Relaxed structures: P-3m1 Co2AlSi2(01-11) on P-6m2 WC(10-11)

4 cells of Co2AlSi2(01-11) on 8 of WC(10-11), with [2-1-10] along [10-1-2]; the film is strained by +2.2% and −2.5% in the plane and −0.1% along its normal. The learned potential PET-MAD placed the film on the substrate, for up to three pairs of terminations. DFT then relaxed up to 6 Å on each side of the interface, with the rest of the substrate held and the rest of the film rigid, and the same atoms of each slab alone.

The interface (20 Al, 56 C, 40 Co, 40 Si and 56 W atoms), relaxed in r2SCAN+rVV10:
212
Lattice="0 7.5774 0 -11.6196 0 0 0 0 40.32" pbc="T T F"
C -8.717 2.945 7.425
C -5.812 2.945 7.425
C -2.908 2.945 7.425
C -0.003 2.945 7.425
C -10.17 6.734 7.425
C -7.265 6.734 7.425
C -4.36 6.734 7.425
C -1.455 6.734 7.425
W -10.165 1.397 7.712
W -7.26 1.397 7.712
W -4.355 1.397 7.712
W -1.45 1.397 7.712
W -11.618 5.185 7.712
W -8.713 5.185 7.712
W -5.808 5.185 7.712
W -2.903 5.185 7.712
C -8.715 0.858 9.268
C -5.81 0.858 9.268
C -2.905 0.858 9.268
C 0 0.858 9.268
C -10.168 4.646 9.268
C -7.263 4.646 9.268
C -4.358 4.646 9.268
C -1.453 4.646 9.268
W -8.716 3.023 9.56
W -5.811 3.023 9.56
W -2.906 3.023 9.56
W -0.001 3.023 9.56
W -10.168 6.812 9.56
W -7.263 6.812 9.56
W -4.358 6.812 9.56
W -1.453 6.812 9.56
C -10.169 2.512 11.163
C -7.264 2.512 11.163
C -4.359 2.512 11.163
C -1.454 2.512 11.163
C -8.716 6.301 11.163
C -5.811 6.301 11.163
C -2.906 6.301 11.163
C -0.001 6.301 11.163
W -8.715 0.901 11.467
W -5.81 0.901 11.467
W -2.905 0.901 11.467
W 0 0.901 11.467
W -10.167 4.69 11.467
W -7.262 4.69 11.467
W -4.357 4.69 11.467
W -1.452 4.69 11.467
C -10.167 0.393 13.046
C -7.262 0.393 13.046
C -4.357 0.393 13.046
C -1.453 0.393 13.046
C -8.715 4.182 13.046
C -5.81 4.182 13.046
C -2.905 4.182 13.046
C 0 4.182 13.046
W -10.167 2.566 13.36
W -7.262 2.566 13.36
W -4.357 2.566 13.36
W -1.453 2.566 13.36
W -8.715 6.355 13.36
W -5.81 6.355 13.36
W -2.905 6.355 13.36
W 0 6.355 13.36
C -11.618 2.053 14.932
C -8.713 2.056 14.929
C -5.805 2.064 14.938
C -2.914 2.061 14.932
C -10.169 5.847 14.914
C -7.261 5.848 14.936
C -1.456 5.847 14.925
C -4.361 5.848 14.955
W -10.168 0.444 15.226
W -7.258 0.444 15.241
W -4.363 0.438 15.244
W -1.458 0.444 15.233
W -11.616 4.223 15.22
W -8.714 4.227 15.227
W -5.809 4.24 15.244
W -2.91 4.239 15.242
C -10.175 3.715 16.798
C -7.273 3.747 16.783
C -1.44 3.73 16.77
C -8.7 7.525 16.784
C -2.919 7.51 16.816
C -0.009 7.519 16.784
C -4.363 3.733 16.859
C -5.805 7.506 16.869
W -11.602 2.103 17.143
W -8.714 2.113 17.129
W -5.792 2.112 17.13
W -2.921 2.1 17.118
W -10.182 5.883 17.082
W -7.28 5.903 17.142
W -1.446 5.897 17.111
W -4.375 5.899 17.195
C -4.339 1.614 18.612
C -11.61 5.395 18.606
C -8.799 5.407 18.65
C -10.124 1.631 18.722
C -7.203 1.619 18.675
C -1.468 1.582 18.727
C -5.88 5.388 18.791
C -2.881 5.396 18.762
W -7.306 3.762 18.922
W -1.536 3.76 18.861
W -11.511 7.53 18.947
W -8.751 7.551 18.939
W -10.226 3.807 19.008
W -2.852 7.562 18.955
W -5.75 0.041 19.061
W -4.367 3.741 19.077
Si -6.886 1.814 20.677
Co -2.212 5.491 20.734
Si -6.591 5.569 20.728
Co -1.923 1.742 20.796
Al -9.355 5.63 20.793
Al -9.511 1.764 20.899
Si -0.549 3.629 20.971
Si -1.004 7.306 21.073
Co -8.007 3.697 21.181
Co -7.83 7.428 21.153
Al -3.538 7.423 21.42
Al -3.203 3.543 21.492
Co -4.824 1.784 21.648
Co -4.678 5.408 21.895
Co -10.514 7.401 21.869
Co -10.315 3.717 21.974
Si -0.217 1.708 22.407
Si -6.079 3.632 22.358
Si -0.201 5.499 22.436
Si -6.037 7.372 22.409
Si -2.743 1.676 23.254
Si -2.748 5.498 23.263
Si -8.541 7.402 23.317
Si -8.539 3.614 23.436
Co -9.88 1.719 23.657
Co -4.071 3.554 23.667
Co -9.866 5.525 23.711
Co -4.102 7.397 23.661
Al -5.389 1.708 24.113
Al -11.169 3.608 24.202
Al -5.363 5.476 24.165
Al -11.157 7.399 24.191
Co -0.888 1.709 24.611
Co -6.647 3.596 24.642
Co -0.915 5.499 24.606
Co -6.644 7.387 24.655
Si -8.054 1.685 25.025
Si -2.265 3.587 25.03
Si -8.049 5.52 25.042
Si -2.27 7.401 25.031
Si -10.573 1.704 26.014
Si -4.763 3.598 26.014
Si -10.573 5.492 26.014
Si -4.763 7.387 26.014
Co -6.137 1.709 26.42
Co -0.327 3.603 26.42
Co -6.137 5.498 26.42
Co -0.327 7.392 26.42
Al -1.62 1.709 26.874
Al -7.43 3.603 26.874
Al -1.62 5.498 26.874
Al -7.43 7.392 26.874
Co -8.725 1.71 27.327
Co -2.915 3.605 27.327
Co -8.725 5.499 27.327
Co -2.915 7.393 27.327
Si -4.288 1.713 27.733
Si -10.098 3.607 27.733
Si -4.288 5.502 27.733
Si -10.098 7.396 27.733
Si -6.816 1.713 28.728
Si -1.006 3.607 28.728
Si -6.816 5.501 28.728
Si -1.006 7.396 28.728
Co -2.381 1.711 29.1
Co -8.191 3.605 29.1
Co -2.381 5.5 29.1
Co -8.191 7.394 29.1
Al -9.502 1.711 29.566
Al -3.693 3.606 29.566
Al -9.502 5.5 29.566
Al -3.693 7.394 29.566
Co -4.978 1.712 30.02
Co -10.788 3.606 30.02
Co -4.978 5.501 30.02
Co -10.788 7.395 30.02
Si -0.534 1.712 30.445
Si -6.344 3.606 30.445
Si -0.534 5.5 30.445
Si -6.344 7.395 30.445
Si -3.08 1.715 31.386
Si -8.889 3.609 31.386
Si -3.08 5.503 31.386
Si -8.889 7.398 31.386
Co -10.233 1.714 31.805
Co -4.423 3.609 31.805
Co -10.233 5.503 31.805
Co -4.423 7.397 31.805
Al -5.613 1.715 32.519
Al -11.423 3.609 32.519
Al -5.613 5.503 32.519
Al -11.423 7.398 32.519
Co -1.226 1.715 32.617
Co -7.036 3.61 32.617
Co -1.226 5.504 32.617
Co -7.036 7.398 32.617
Si -8.26 1.718 32.901
Si -2.45 3.612 32.901
Si -8.26 5.506 32.901
Si -2.45 7.4 32.901

The strained slab of P-3m1 Co2AlSi2(01-11) alone (20 Al, 40 Co and 40 Si atoms), relaxed in r2SCAN+rVV10:
100
Lattice="0 7.5774 0 -11.6196 0 0 0 0 25.6" pbc="T T F"
Si -6.682 1.616 6.819
Si -0.872 3.511 6.819
Si -6.682 5.405 6.819
Si -0.872 7.299 6.819
Al -9.368 1.616 7.075
Co -2.11 1.616 7.059
Co -7.92 3.51 7.059
Al -3.558 3.51 7.075
Al -9.368 5.405 7.075
Co -2.11 5.405 7.059
Co -7.92 7.299 7.059
Al -3.558 7.299 7.075
Co -4.687 1.616 7.849
Co -10.496 3.51 7.849
Co -4.687 5.405 7.849
Co -10.496 7.299 7.849
Si -0.234 1.616 8.284
Si -6.044 3.511 8.284
Si -0.234 5.405 8.284
Si -6.044 7.299 8.284
Si -2.782 1.616 9.242
Si -8.591 3.511 9.242
Si -2.782 5.405 9.242
Si -8.591 7.299 9.242
Co -9.943 1.616 9.627
Co -4.133 3.51 9.627
Co -9.943 5.404 9.627
Co -4.133 7.299 9.627
Al -5.422 1.616 10.096
Al -11.231 3.51 10.096
Al -5.422 5.405 10.096
Al -11.231 7.299 10.096
Co -0.922 1.617 10.561
Co -6.732 3.511 10.561
Co -0.922 5.405 10.561
Co -6.732 7.3 10.561
Si -8.11 1.617 10.944
Si -2.3 3.512 10.944
Si -8.11 5.406 10.944
Si -2.3 7.3 10.944
Si -10.621 1.613 11.94
Si -4.811 3.507 11.94
Si -10.621 5.401 11.94
Si -4.811 7.296 11.94
Co -6.185 1.618 12.346
Co -0.375 3.512 12.346
Co -6.185 5.407 12.346
Co -0.375 7.301 12.346
Al -1.668 1.618 12.8
Al -7.478 3.512 12.8
Al -1.668 5.407 12.8
Al -7.478 7.301 12.8
Co -8.773 1.619 13.253
Co -2.963 3.513 13.253
Co -8.773 5.408 13.253
Co -2.963 7.302 13.253
Si -4.336 1.622 13.659
Si -10.146 3.516 13.659
Si -4.336 5.411 13.659
Si -10.146 7.305 13.659
Si -6.864 1.621 14.654
Si -1.054 3.516 14.654
Si -6.864 5.41 14.654
Si -1.054 7.304 14.654
Co -2.429 1.62 15.026
Co -8.239 3.514 15.026
Co -2.429 5.408 15.026
Co -8.239 7.303 15.026
Al -9.551 1.62 15.493
Al -3.741 3.515 15.493
Al -9.551 5.409 15.493
Al -3.741 7.303 15.493
Co -5.027 1.621 15.946
Co -10.836 3.515 15.946
Co -5.027 5.41 15.946
Co -10.836 7.304 15.946
Si -0.582 1.621 16.371
Si -6.392 3.515 16.371
Si -0.582 5.409 16.371
Si -6.392 7.304 16.371
Si -3.128 1.624 17.312
Si -8.938 3.518 17.312
Si -3.128 5.412 17.312
Si -8.938 7.307 17.312
Co -10.281 1.623 17.731
Co -4.472 3.517 17.731
Co -10.281 5.412 17.731
Co -4.472 7.306 17.731
Al -5.661 1.623 18.445
Al -11.471 3.518 18.445
Al -5.661 5.412 18.445
Al -11.471 7.306 18.445
Co -1.274 1.624 18.543
Co -7.084 3.518 18.543
Co -1.274 5.413 18.543
Co -7.084 7.307 18.543
Si -8.308 1.626 18.827
Si -2.499 3.521 18.827
Si -8.308 5.415 18.827
Si -2.499 7.309 18.827
